Relaxed point defects in La4As2O4S5 (P1)

Each is one defect in a periodic cell, named by the atoms that it adds and removes. Nearby atoms may have rearranged, and its site needn't be the most stable one. Unless it was free, the lattice is the bulk crystal's, which may come from another functional.

One interstitial As atom (As9La16O16S20, charge +5), loosely relaxed in r2SCAN:
61
Lattice="-1.6694 -6.3587 -9.1568 6.4084 1.9158 -9.2059 8.6785 -8.3199 -0.3265" pbc="T T T"
La 4.818 -4.442 -18.268
S 11.264 -10.414 -17.102
S 7.143 -6.844 -16.905
As 12.482 -9.968 -15.314
As 8.134 -10.599 -15.204
As 7.023 -5.544 -15.166
As 11.158 -12.487 -15.025
S 4.67 -3.811 -14.926
S 11.083 -10.651 -13.528
S 6.929 -10.525 -13.413
S 11.092 -6.702 -13.338
S 2.45 -6.031 -13.257
S 6.741 -2.041 -13.25
S 6.818 -6.537 -13.206
La 8.991 -12.641 -11.83
La 8.853 -8.41 -11.795
La 13.164 -8.443 -11.816
La 4.712 -8.413 -11.729
La 4.653 -4.258 -11.671
La 8.746 -4.271 -11.748
O 8.992 -10.537 -10.719
O 10.998 -8.456 -10.726
O 10.884 -4.313 -10.651
O 6.961 -12.632 -10.641
O 4.824 -10.498 -10.629
O 13.053 -6.401 -10.574
O 4.679 -6.34 -10.551
O 2.67 -8.395 -10.502
O 6.838 -8.435 -10.522
O 8.839 -6.382 -10.516
O 2.523 -4.307 -10.531
O 6.713 -4.277 -10.516
O 4.555 -2.224 -10.473
O 8.707 -2.235 -10.48
O 0.44 -6.35 -10.333
O 6.514 -0.151 -10.26
La 6.923 -10.579 -9.516
La 10.966 -6.394 -9.507
La 2.748 -10.506 -9.376
La 6.712 -6.338 -9.368
La 2.603 -6.357 -9.25
La 2.44 -2.293 -9.313
La 6.614 -2.269 -9.214
S 8.689 -4.277 -7.883
S 4.462 -4.132 -7.871
S 4.835 -8.464 -7.825
S 0.526 -4.516 -7.786
S 4.271 -0.215 -7.533
S 8.859 -10.013 -7.21
S 10.229 -7.005 -6.516
As 8.274 -8.144 -6.108
As 1.37 -3.522 -5.963
As 4.594 -7.471 -5.943
S 2.706 -6.332 -5.901
As 5.5 -3.806 -5.931
As 2.955 -0.624 -5.851
S 6.3 -5.974 -5.786
S 4.254 -3.762 -4.096
S 8.677 -8.439 -3.987
La 6.53 -6.26 -2.623
La 2.161 -2.065 -2.345

One interstitial As atom (As9La16O16S20, charge +3), loosely relaxed in r2SCAN:
61
Lattice="-1.6694 -6.3587 -9.1568 6.4084 1.9158 -9.2059 8.6785 -8.3199 -0.3265" pbc="T T T"
S 11.192 -10.629 -17.176
S 6.942 -6.599 -16.874
As 12.455 -10.614 -15.347
S 4.373 -4.591 -15.168
As 7.954 -10.128 -15.098
As 6.941 -5.312 -15.075
S 11.167 -10.609 -13.521
S 6.702 -10.242 -13.258
S 11.071 -6.585 -13.162
S 6.789 -6.449 -13.193
S 6.66 -2.075 -13.214
S 2.549 -6.365 -12.926
La 9.098 -12.601 -11.92
La 13.14 -8.466 -11.932
La 8.903 -8.422 -11.816
La 4.597 -4.314 -11.77
La 8.802 -4.262 -11.778
La 4.719 -8.411 -11.647
O 9.048 -10.536 -10.785
O 7.038 -12.613 -10.68
O 11.092 -8.452 -10.724
O 8.907 -6.366 -10.557
O 13.086 -6.428 -10.582
O 6.75 -4.279 -10.609
O 4.834 -10.462 -10.467
O 6.906 -8.424 -10.498
O 4.687 -6.334 -10.472
O 2.546 -4.334 -10.485
O 10.875 -4.276 -10.541
O 4.589 -2.229 -10.539
O 8.783 -2.213 -10.514
O 0.492 -6.326 -10.383
O 6.554 -0.113 -10.426
O 2.685 -8.407 -10.338
La 7.027 -10.555 -9.446
La 10.969 -6.4 -9.45
La 6.775 -6.308 -9.405
La 6.655 -2.264 -9.358
La 2.524 -2.311 -9.346
La 2.743 -10.511 -9.237
La 2.609 -6.329 -9.194
La -1.534 -6.356 -9.134
S 9.446 -8.85 -8.073
S 4.677 -4.324 -7.89
S 8.555 -4.154 -7.871
S 5.133 -8.498 -7.695
S 0.351 -4.164 -7.742
S 4.552 -1.323 -7.075
As 8.229 -7.005 -6.4
As 10.283 -9.467 -6.142
As 5.465 -3.346 -6.029
S 2.83 -6.393 -5.914
As 1.48 -3.768 -5.864
As 3.941 0.495 -5.882
As 4.761 -7.466 -5.838
S 10.207 -5.98 -5.834
S 6.408 -5.915 -5.363
S 8.472 -8.665 -4.832
S 4.277 -3.714 -4.155
La 6.538 -6.186 -2.442
La 2.273 -2.053 -2.369

One interstitial As atom (As9La16O16S20, charge +4, atomic moments summing to 0.6 μB), loosely relaxed in r2SCAN:
61
Lattice="-1.6694 -6.3587 -9.1568 6.4084 1.9158 -9.2059 8.6785 -8.3199 -0.3265" pbc="T T T"
S 11.177 -10.618 -17.118
S 7.069 -6.715 -16.942
As 11.131 -12.966 -15.296
As 12.337 -10.14 -15.252
As 7.039 -5.457 -15.149
S 4.611 -3.944 -14.907
S 11.025 -10.622 -13.484
S 6.897 -10.56 -13.369
S 11.008 -6.616 -13.276
S 2.538 -6.348 -13.283
S 6.663 -1.999 -13.279
S 6.825 -6.52 -13.221
La 8.962 -12.609 -11.909
La 13.098 -8.423 -11.861
La 8.822 -8.441 -11.822
La 8.733 -4.264 -11.781
La 4.592 -4.25 -11.701
La 4.732 -8.421 -11.645
O 8.962 -10.541 -10.706
O 10.957 -8.434 -10.682
O 6.968 -12.613 -10.624
O 8.807 -6.372 -10.556
O 13.013 -6.386 -10.594
O 6.689 -4.252 -10.566
O 10.849 -4.29 -10.644
O 4.82 -10.493 -10.535
O 2.659 -8.383 -10.466
O 6.852 -8.439 -10.466
O 4.675 -6.315 -10.498
O 2.496 -4.304 -10.545
O 4.519 -2.2 -10.477
O 8.7 -2.199 -10.548
O 0.446 -6.318 -10.368
O 6.503 -0.115 -10.348
La 10.902 -6.356 -9.497
La 6.931 -10.592 -9.428
La 6.736 -6.294 -9.356
La 2.695 -10.517 -9.34
La 2.404 -2.278 -9.341
La 6.621 -2.233 -9.294
La 2.582 -6.341 -9.242
La -1.597 -6.344 -9.097
S 8.545 -4.147 -7.942
S 4.837 -8.503 -7.805
S 0.529 -4.43 -7.776
S 4.49 -3.95 -7.768
S 4.386 0.022 -7.524
S 9.062 -9.808 -7.24
S 10.074 -6.648 -6.381
As 8.256 -8.031 -6.099
As 9.752 -4.319 -6.103
As 4.605 -7.467 -5.933
S 2.748 -6.314 -5.948
As 1.344 -3.427 -5.946
S 6.303 -5.999 -5.8
As 5.601 -3.715 -5.838
As 3.978 -1.514 -5.847
S 8.618 -8.404 -3.98
S 4.304 -3.857 -4.007
La 6.533 -6.223 -2.611
La 2.158 -2.022 -2.395

O in place of one La atom (As8La15O17S20, charge -1), loosely relaxed in r2SCAN:
60
Lattice="-1.6694 -6.3587 -9.1568 6.4084 1.9158 -9.2059 8.6785 -8.3199 -0.3265" pbc="T T T"
La 4.768 -4.431 -18.311
S 11.073 -10.57 -17.218
S 7.845 -6.83 -16.697
As 12.128 -10.28 -15.253
As 6.756 -5.527 -15.27
As 8.085 -10.401 -15.197
S 4.192 -4.104 -14.88
S 10.87 -10.391 -13.411
S 6.881 -10.474 -13.273
S 10.925 -6.506 -13.34
S 6.802 -6.399 -13.186
S 6.454 -2.072 -13.145
S 2.477 -6.374 -13.009
La 8.891 -12.772 -12.152
La 8.947 -8.349 -11.853
La 12.98 -8.512 -11.82
La 8.705 -4.283 -11.818
La 4.684 -8.386 -11.714
La 4.59 -4.219 -11.705
O 9.217 -10.746 -10.815
O 10.927 -8.192 -10.813
O 6.971 -12.646 -10.735
O 4.84 -10.52 -10.66
O 10.853 -4.335 -10.664
O 6.876 -8.47 -10.578
O 4.735 -2.267 -10.634
O 8.706 -2.224 -10.564
O 13.04 -6.412 -10.539
O 8.786 -6.342 -10.546
O 6.686 -4.353 -10.548
O 2.266 -4.117 -10.515
O 2.668 -8.386 -10.427
O 0.476 -6.359 -10.357
O 4.593 -6.324 -10.411
O 10.543 -11.116 -10.26
O 6.538 -0.107 -10.293
La 6.96 -10.597 -9.497
La 10.868 -6.404 -9.408
La 6.73 -6.374 -9.328
La 6.593 -2.286 -9.313
La 2.523 -6.348 -9.172
S 9.624 -8.991 -7.901
S 8.575 -4.25 -7.921
S 4.427 -4.129 -7.849
S 5.449 -8.85 -7.687
S 0.01 -4.271 -7.684
S 6.064 -0.766 -6.73
As 8.702 -7.68 -6.434
As 4.49 -7.524 -6.186
S 10.538 -6.199 -6.075
As 4.394 0.48 -6.048
As 5.518 -3.936 -5.931
As 1.223 -3.803 -5.876
S 6.243 -6.089 -5.769
S 2.149 -5.878 -5.783
S 8.699 -8.516 -4.281
S 4.233 -3.895 -4.036
La 6.48 -6.29 -2.662
La 2.14 -2.063 -2.441
La 4.432 -4.194 -0.26

O in place of one La atom (As8La15O17S20, charge -3), loosely relaxed in r2SCAN:
60
Lattice="-1.6694 -6.3587 -9.1568 6.4084 1.9158 -9.2059 8.6785 -8.3199 -0.3265" pbc="T T T"
La 4.757 -4.432 -18.248
S 10.979 -10.519 -17.172
S 8.177 -6.945 -16.413
As 6.829 -5.527 -15.41
As 12.113 -10.295 -15.257
As 8.105 -10.34 -15.181
S 4.168 -4.14 -14.947
S 6.764 -10.396 -13.393
S 10.908 -10.376 -13.361
S 10.92 -6.483 -13.333
S 6.75 -6.267 -13.277
S 2.5 -6.533 -13.193
S 6.462 -1.992 -13.125
La 8.892 -8.402 -11.857
La 9 -12.5 -11.792
La 12.967 -8.519 -11.797
La 4.684 -8.355 -11.782
La 4.69 -4.279 -11.828
La 8.75 -4.282 -11.845
O 8.694 -10.428 -10.89
O 2.552 -4.71 -10.923
O 10.94 -8.205 -10.799
O 4.806 -10.484 -10.708
O 10.86 -4.321 -10.678
O 4.728 -2.32 -10.679
O 6.917 -12.644 -10.61
O 6.781 -8.334 -10.63
O 8.803 -6.316 -10.579
O 6.735 -4.346 -10.605
O 8.708 -2.192 -10.575
O 2.661 -8.371 -10.488
O 4.712 -6.363 -10.475
O 13.028 -6.413 -10.513
O 6.491 -0.122 -10.289
O 0.422 -6.441 -10.165
O 1.959 -4.095 -9.689
La 6.94 -10.473 -9.511
La 10.856 -6.409 -9.425
La 6.578 -2.313 -9.375
La 6.753 -6.369 -9.346
La 2.619 -6.327 -9.184
S 8.656 -4.26 -7.95
S 9.556 -8.838 -7.863
S 4.528 -4.158 -7.848
S 5.407 -8.726 -7.699
S -0.238 -4.096 -7.545
S 6.095 -0.763 -6.881
As 8.775 -7.529 -6.284
As 4.375 0.413 -6.163
As 4.464 -7.446 -6.147
S 10.604 -6.136 -5.911
S 2.095 -5.778 -5.868
As 5.533 -3.914 -5.889
As 1.147 -3.71 -5.891
S 6.255 -6.054 -5.714
S 8.716 -8.419 -4.166
S 4.162 -3.922 -4.052
La 6.527 -6.292 -2.624
La 2.122 -1.972 -2.407
La 4.424 -4.155 -0.306

O in place of one As atom (As7La16O17S20, charge +1), loosely relaxed in r2SCAN:
60
Lattice="-1.6694 -6.3587 -9.1568 6.4084 1.9158 -9.2059 8.6785 -8.3199 -0.3265" pbc="T T T"
La 4.837 -4.533 -18.342
S 11.127 -10.536 -17.186
S 7.08 -6.677 -16.966
As 12.319 -10.466 -15.301
As 6.956 -5.4 -15.15
As 7.982 -10.181 -15.107
S 4.221 -4.392 -15.007
S 6.686 -2.241 -13.507
S 11.101 -10.421 -13.413
S 6.877 -6.558 -13.257
S 6.749 -10.433 -13.236
S 10.953 -6.55 -13.247
S 2.651 -6.619 -13.092
La 9.041 -12.617 -11.899
La 13.13 -8.466 -11.95
La 8.758 -4.321 -11.839
La 4.736 -8.457 -11.699
La 8.884 -8.473 -11.75
La 4.549 -4.342 -11.749
O 11.058 -8.456 -10.716
O 13.076 -6.411 -10.663
O 9.024 -10.556 -10.622
O 8.866 -6.382 -10.57
O 6.701 -4.329 -10.617
O 10.888 -4.333 -10.636
O 4.566 -2.251 -10.569
O 8.71 -2.251 -10.632
O 7.045 -12.624 -10.549
O 4.852 -10.519 -10.532
O 2.654 -8.446 -10.481
O 6.859 -8.445 -10.47
O 4.687 -6.378 -10.502
O 2.506 -4.32 -10.461
O 6.564 -0.173 -10.52
O 0.478 -6.36 -10.384
La 10.972 -6.415 -9.455
La 6.973 -10.58 -9.362
La 6.77 -6.354 -9.358
La 6.645 -2.289 -9.373
La 2.581 -6.394 -9.271
La 2.509 -2.267 -9.23
S 9.374 -8.654 -7.866
S 4.466 -4.218 -7.906
S 8.588 -4.189 -7.891
S 4.78 -8.521 -7.771
S 4.769 -0.59 -7.725
S 0.299 -4.188 -7.428
As 8.807 -7.304 -6.199
As 4.031 0.572 -5.982
As 4.453 -7.449 -5.926
S 2.656 -6.251 -5.944
S 10.645 -5.887 -5.932
O 1.013 -3.989 -5.873
As 5.436 -3.859 -5.919
S 6.203 -6.04 -5.821
S 8.822 -8.365 -4.221
S 4.245 -3.99 -4.036
La 6.578 -6.233 -2.58
La 2.206 -2.064 -2.555
La 4.364 -4.191 -0.23

O in place of one As atom (As7La16O17S20, charge +3), loosely relaxed in r2SCAN:
60
Lattice="-1.6694 -6.3587 -9.1568 6.4084 1.9158 -9.2059 8.6785 -8.3199 -0.3265" pbc="T T T"
S 11.223 -10.501 -17.204
S 7.054 -6.686 -16.948
As 8.403 -10.386 -15.263
As 12.334 -10.324 -15.275
As 7.042 -5.4 -15.164
S 4.329 -4.256 -14.961
S 7.104 -10.549 -13.47
S 11.075 -10.475 -13.427
S 10.985 -6.555 -13.31
S 6.862 -6.497 -13.259
S 6.647 -2.176 -13.196
S 2.464 -6.429 -13.099
La 9.03 -12.614 -11.962
La 13.104 -8.467 -11.91
La 8.888 -8.435 -11.816
La 8.755 -4.288 -11.803
La 4.728 -8.41 -11.748
La 4.556 -4.263 -11.688
O 6.997 -12.621 -10.713
O 9.004 -10.526 -10.693
O 10.996 -8.432 -10.665
O 13.065 -6.376 -10.709
O 10.903 -4.295 -10.702
O 4.847 -10.485 -10.642
O 8.849 -6.368 -10.555
O 6.703 -4.279 -10.559
O 2.663 -8.391 -10.544
O 6.853 -8.424 -10.542
O 4.668 -6.341 -10.54
O 2.499 -4.295 -10.466
O 8.716 -2.227 -10.541
O 0.443 -6.334 -10.379
O 4.528 -2.21 -10.429
O 6.514 -0.128 -10.375
La 6.916 -10.587 -9.512
La 10.987 -6.331 -9.499
La 6.736 -6.323 -9.383
La 2.584 -6.367 -9.275
La 2.422 -2.275 -9.265
La 6.64 -2.268 -9.299
La -1.623 -6.355 -9.142
S 4.784 -8.512 -7.855
S 8.82 -4.311 -7.918
S 4.567 -4.164 -7.875
S 0.39 -4.155 -7.666
S 4.278 -0.191 -7.634
S 8.51 -9.828 -6.803
S 10.743 -6.402 -6.302
As 4.595 -7.457 -5.992
S 2.73 -6.255 -6.002
As 5.697 -3.972 -5.964
O 8.724 -8.432 -5.901
S 6.468 -6.192 -5.942
As 1.224 -3.222 -5.807
As 4.072 0.958 -5.827
S 8.662 -8.468 -4.193
S 4.472 -4.032 -4.109
La 6.551 -6.231 -2.726
La 2.145 -2.047 -2.441
La 4.412 -4.165 -0.259

O in place of one As atom (As7La16O17S20, charge -1), loosely relaxed in r2SCAN:
60
Lattice="-1.6694 -6.3587 -9.1568 6.4084 1.9158 -9.2059 8.6785 -8.3199 -0.3265" pbc="T T T"
La 4.763 -4.399 -18.271
S 11.113 -10.568 -17.133
S 7.392 -6.973 -16.886
As 6.52 -5.744 -15.269
As 12.182 -10.109 -15.209
As 2.494 -5.092 -14.969
S 4.473 -3.858 -14.839
S 6.971 -10.539 -13.364
S 10.957 -10.438 -13.36
S 11.069 -6.54 -13.399
S 6.786 -6.596 -13.247
S 2.639 -6.341 -13.113
S 6.561 -1.972 -13.134
La 13.132 -8.44 -11.891
La 9.079 -12.662 -11.842
La 4.702 -8.401 -11.774
La 8.946 -8.45 -11.838
La 8.762 -4.302 -11.824
La 4.558 -4.284 -11.597
O 9.073 -10.58 -10.808
O 6.801 -8.427 -10.764
O 11.109 -8.436 -10.759
O 8.871 -6.326 -10.735
O 10.895 -4.332 -10.667
O 7.014 -12.605 -10.576
O 4.843 -10.493 -10.645
O 13.085 -6.378 -10.64
O 8.73 -2.228 -10.57
O 2.665 -8.41 -10.519
O 4.68 -6.371 -10.476
O 6.728 -4.295 -10.544
O 4.56 -2.198 -10.394
O 2.542 -4.305 -10.331
O 6.565 -0.127 -10.337
O 0.511 -6.376 -10.242
La 6.991 -10.457 -9.477
La 11.046 -10.478 -9.513
La 10.901 -6.456 -9.453
La 6.876 -6.48 -9.375
La 6.677 -2.286 -9.297
La 2.655 -6.415 -9.202
S 8.968 -8.507 -8.437
S 8.764 -4.365 -7.97
S 4.983 -8.651 -7.897
S 4.511 -4.207 -7.814
S 0.178 -4.075 -7.725
S 4.541 -0.059 -7.569
As 4.626 -7.338 -6.122
S 6.62 -6.199 -5.981
As 9.859 -4.579 -6.029
As 5.754 -4.053 -5.971
S 10.194 -6.935 -5.885
S 1.897 -6.138 -5.841
As 1.339 -3.925 -5.843
O 8.872 -7.956 -5.578
S 4.454 -4.154 -4.136
S 8.678 -8.268 -3.908
La 6.574 -6.25 -2.665
La 2.181 -1.998 -2.392
La 4.477 -4.213 -0.256

O in place of one As atom (As7La16O17S20, charge -3), loosely relaxed in r2SCAN:
60
Lattice="-1.6694 -6.3587 -9.1568 6.4084 1.9158 -9.2059 8.6785 -8.3199 -0.3265" pbc="T T T"
S 11.07 -10.526 -17.159
S 7.197 -6.987 -17.004
As 12.196 -10.145 -15.245
As 6.529 -5.753 -15.249
As 8.163 -10.465 -15.12
S 4.47 -3.9 -14.946
S 11.07 -6.483 -13.352
S 11.021 -10.398 -13.344
S 6.817 -10.253 -13.247
S 6.74 -6.553 -13.164
S 2.595 -6.295 -13.137
S 6.484 -2.224 -13.023
La 9.06 -12.571 -11.909
La 13.156 -8.45 -11.898
La 8.71 -4.292 -11.882
La 4.695 -8.366 -11.75
La 8.907 -8.388 -11.791
La 4.52 -4.279 -11.606
O 9.04 -10.539 -10.777
O 6.996 -12.578 -10.656
O 11.085 -8.391 -10.741
O 8.856 -6.272 -10.712
O 13.098 -6.339 -10.682
O 10.882 -4.294 -10.667
O 8.72 -2.216 -10.663
O 4.812 -10.454 -10.586
O 6.769 -8.369 -10.649
O 6.704 -4.307 -10.554
O 2.62 -8.372 -10.539
O 4.629 -6.332 -10.458
O 4.523 -2.203 -10.394
O 0.437 -6.309 -10.329
O 2.482 -4.274 -10.329
O 6.541 -0.107 -10.335
La 11.043 -10.434 -9.503
La 7.03 -14.627 -9.443
La 6.97 -10.403 -9.447
La 10.863 -6.408 -9.424
La 6.852 -6.404 -9.301
La 6.677 -2.272 -9.321
La 2.589 -6.404 -9.212
S 8.975 -8.423 -8.381
S 8.728 -4.237 -8
S 4.846 -8.525 -7.841
S 4.624 -4.291 -7.82
S 4.638 -0.246 -7.64
S 0.217 -3.784 -7.538
As 4.63 -7.186 -6.03
S 1.898 -6.347 -5.982
As 5.897 -4.082 -5.978
S 6.768 -6.246 -5.904
As 4.126 1.175 -5.944
S 10.077 -6.249 -5.706
As 1.333 -3.594 -5.588
O 1.327 -1.73 -4.98
S 8.723 -9.111 -4.673
S 4.549 -4.145 -4.161
La 6.518 -6.154 -2.626
La 2.102 -1.977 -2.496
La 4.381 -4.161 -0.256

O in place of one As atom (As7La16O17S20, charge +2, atomic moments summing to 0.7 μB), loosely relaxed in r2SCAN:
60
Lattice="-1.6694 -6.3587 -9.1568 6.4084 1.9158 -9.2059 8.6785 -8.3199 -0.3265" pbc="T T T"
S 11.186 -10.536 -17.182
S 7.033 -6.682 -16.973
As 12.38 -10.512 -15.314
As 6.934 -5.429 -15.16
As 8.014 -10.166 -15.11
S 4.271 -4.435 -15.022
S 6.656 -2.184 -13.537
S 11.179 -10.431 -13.436
S 6.864 -6.551 -13.265
S 10.918 -6.545 -13.254
S 6.779 -10.458 -13.245
S 2.647 -6.63 -13.093
La 9.041 -12.632 -11.874
La 13.116 -8.463 -11.935
La 8.884 -8.482 -11.757
La 8.793 -4.359 -11.819
La 4.733 -8.471 -11.727
La 4.523 -4.367 -11.715
O 11.053 -8.46 -10.713
O 13.067 -6.421 -10.665
O 9.023 -10.559 -10.617
O 8.874 -6.39 -10.577
O 6.701 -4.331 -10.644
O 10.89 -4.35 -10.623
O 4.556 -2.253 -10.556
O 8.715 -2.263 -10.644
O 7.038 -12.626 -10.549
O 4.845 -10.526 -10.539
O 2.662 -8.468 -10.48
O 6.85 -8.451 -10.504
O 4.683 -6.397 -10.495
O 6.56 -0.177 -10.515
O 2.505 -4.323 -10.429
O 0.479 -6.36 -10.336
La 6.948 -10.565 -9.396
La 6.78 -6.368 -9.369
La 10.968 -6.428 -9.437
La 6.645 -2.306 -9.377
La 2.606 -6.433 -9.272
La 2.508 -2.254 -9.225
La 6.475 1.804 -9.206
S 9.277 -8.586 -7.873
S 4.477 -4.243 -7.9
S 8.617 -4.205 -7.889
S 4.719 -8.54 -7.771
S 4.737 -0.599 -7.728
S 0.296 -4.092 -7.324
As 8.854 -7.25 -6.144
S 2.587 -6.276 -5.996
As 4.045 0.577 -5.978
As 4.458 -7.447 -5.937
S 6.263 -6.112 -5.892
S 10.705 -5.86 -5.937
As 5.514 -3.908 -5.941
O 0.769 -3.534 -5.827
S 8.848 -8.385 -4.213
S 4.312 -4.06 -4.056
La 6.576 -6.243 -2.594
La 2.226 -2.057 -2.512
La 4.365 -4.212 -0.221

O in place of one As atom (As7La16O17S20, charge -2, atomic moments summing to 0.7 μB), loosely relaxed in r2SCAN:
60
Lattice="-1.6694 -6.3587 -9.1568 6.4084 1.9158 -9.2059 8.6785 -8.3199 -0.3265" pbc="T T T"
S 11.084 -10.513 -17.155
S 7.25 -7.044 -16.943
As 11.072 -13.396 -15.281
As 6.544 -5.73 -15.278
As 8.289 -10.563 -15.206
As 12.189 -10.089 -15.229
S 4.449 -3.847 -14.913
S 6.983 -10.42 -13.351
S 11.08 -6.509 -13.38
S 11.002 -10.409 -13.343
S 6.718 -6.576 -13.216
S 2.559 -6.268 -13.086
S 6.468 -2.188 -13.004
La 9.055 -12.596 -11.862
La 13.152 -8.446 -11.875
La 8.703 -4.289 -11.906
La 4.674 -8.365 -11.774
La 8.909 -8.406 -11.828
La 4.516 -4.259 -11.577
O 9.034 -10.55 -10.774
O 8.842 -6.278 -10.76
O 6.761 -8.394 -10.729
O 11.075 -8.401 -10.749
O 13.086 -6.335 -10.689
O 10.875 -4.29 -10.7
O 6.987 -12.583 -10.648
O 4.814 -10.457 -10.626
O 2.613 -8.367 -10.555
O 6.709 -4.302 -10.55
O 8.709 -2.223 -10.642
O 4.622 -6.338 -10.473
O 4.519 -2.192 -10.352
O 0.431 -6.31 -10.268
O 2.473 -4.273 -10.299
O 6.514 -0.102 -10.262
La 6.955 -10.394 -9.456
La 11.01 -10.426 -9.489
La 10.851 -6.407 -9.462
La 6.996 -14.599 -9.403
La 6.849 -6.43 -9.347
La 6.685 -2.29 -9.312
La 2.597 -6.412 -9.191
S 8.925 -8.408 -8.416
S 8.785 -4.312 -8
S 4.856 -8.537 -7.872
S 4.65 -4.27 -7.816
S 4.383 -0.028 -7.572
S 0.18 -3.759 -7.509
As 4.656 -7.21 -6.052
S 1.9 -6.289 -5.966
As 5.933 -4.104 -5.989
S 6.802 -6.278 -5.921
S 10.269 -6.446 -5.842
As 1.313 -3.574 -5.577
O 1.327 -1.661 -4.913
S 8.743 -9.032 -4.63
S 4.581 -4.147 -4.186
La 6.512 -6.169 -2.647
La 2.078 -1.972 -2.445
La 4.395 -4.163 -0.28

S in place of one La atom (As8La15O16S21, charge +1), loosely relaxed in r2SCAN:
60
Lattice="-1.6694 -6.3587 -9.1568 6.4084 1.9158 -9.2059 8.6785 -8.3199 -0.3265" pbc="T T T"
S 11.192 -10.546 -17.153
S 7.603 -6.928 -16.791
As 12.388 -10.274 -15.336
As 6.724 -5.546 -15.319
As 8.041 -10.099 -15.081
S 4.207 -4.119 -14.738
S 6.731 -10.415 -13.284
S 10.902 -6.573 -13.304
S 11.133 -10.224 -13.185
S 6.732 -6.448 -13.24
S 2.625 -6.499 -13.074
S 6.4 -2.071 -13.108
La 9.074 -12.655 -11.854
La 8.787 -8.404 -11.882
S 12.396 -9.116 -11.757
La 4.704 -8.463 -11.802
La 8.759 -4.354 -11.838
La 4.595 -4.437 -11.67
O 11.259 -8.627 -10.815
O 7.028 -12.655 -10.701
O 4.851 -10.58 -10.715
O 10.871 -4.361 -10.674
O 9.069 -10.48 -10.638
O 6.852 -8.431 -10.612
O 8.893 -6.444 -10.582
O 8.779 -2.31 -10.619
O 4.334 -1.966 -10.632
O 2.686 -8.457 -10.524
O 4.695 -6.417 -10.476
O 12.986 -6.263 -10.471
O 6.677 -4.338 -10.526
O 0.543 -6.369 -10.349
O 2.552 -4.28 -10.342
O 6.827 -0.245 -10.233
La 6.907 -10.6 -9.532
La 11 -6.287 -9.404
La 6.785 -6.444 -9.309
La 6.847 -2.269 -9.288
La 6.406 1.787 -9.256
La 2.597 -6.477 -9.233
La 2.281 -2.42 -8.959
S 8.756 -4.255 -7.898
S 4.41 -4.239 -7.93
S 5.205 -8.858 -7.829
S 9.447 -8.517 -7.845
S 0.085 -4.18 -7.684
S 5.002 -0.615 -7.522
As 4.33 -7.673 -6.156
As 8.936 -7.174 -6.078
S 6.163 -6.241 -5.976
As 5.536 -4.037 -5.984
As 4.116 0.695 -5.988
S 2.094 -5.966 -5.804
S 10.822 -5.718 -5.766
As 1.207 -3.873 -5.744
S 8.898 -8.347 -4.227
S 4.285 -4.046 -4.128
La 6.55 -6.386 -2.729
La 2.175 -2.069 -2.5
La 4.501 -4.208 -0.286

S in place of one La atom (As8La15O16S21, charge -1), loosely relaxed in r2SCAN:
60
Lattice="-1.6694 -6.3587 -9.1568 6.4084 1.9158 -9.2059 8.6785 -8.3199 -0.3265" pbc="T T T"
S 11.112 -10.489 -17.188
S 7.118 -6.874 -17.068
As 12.178 -10.286 -15.216
As 7.969 -10.204 -15.121
As 6.339 -5.96 -15.131
S 4.368 -4.067 -14.933
S 10.877 -10.341 -13.405
S 11.046 -6.393 -13.355
S 2.67 -6.763 -13.282
S 6.581 -1.974 -13.271
S 6.805 -10.44 -13.186
S 6.939 -6.899 -13.234
La 9.06 -12.61 -11.951
La 13.112 -8.416 -12.021
La 8.979 -8.465 -11.783
La 8.778 -4.413 -11.827
La 4.755 -8.444 -11.721
S 4.285 -4.67 -10.902
O 7.042 -12.606 -10.68
O 9.107 -10.581 -10.712
O 11.073 -8.401 -10.688
O 13.094 -6.376 -10.689
O 8.758 -2.26 -10.685
O 4.86 -10.507 -10.601
O 10.909 -4.356 -10.618
O 6.599 -0.106 -10.582
O 6.856 -8.423 -10.497
O 8.957 -6.455 -10.511
O 2.675 -4.487 -10.503
O 6.981 -4.475 -10.464
O 2.694 -8.404 -10.431
O 0.54 -6.345 -10.374
O 4.559 -6.245 -10.449
O 4.482 -1.942 -10.439
La 6.972 -10.568 -9.463
La 6.585 -2.357 -9.548
La 11.043 -6.42 -9.421
La 6.9 -6.367 -9.276
La 2.598 -2.188 -9.257
La 2.454 -6.545 -9.055
S 8.585 -4.162 -7.911
S 9.502 -8.827 -7.823
S 5.012 -8.463 -7.794
S 0.277 -4.221 -7.836
S 4.482 -4.192 -7.837
S 4.867 -0.385 -7.776
As 8.749 -7.457 -6.252
As 4.549 -7.121 -6.047
S 10.516 -5.951 -5.973
As 4.241 0.784 -5.976
As 1.399 -4.102 -5.886
As 5.457 -3.785 -5.852
S 1.729 -6.386 -5.813
S 6.46 -5.843 -5.822
S 8.842 -8.344 -4.208
S 4.245 -4.109 -3.981
La 6.555 -6.231 -2.671
La 2.235 -2.063 -2.552
La 4.384 -4.213 -0.251
La 0.087 -0.063 -0.039
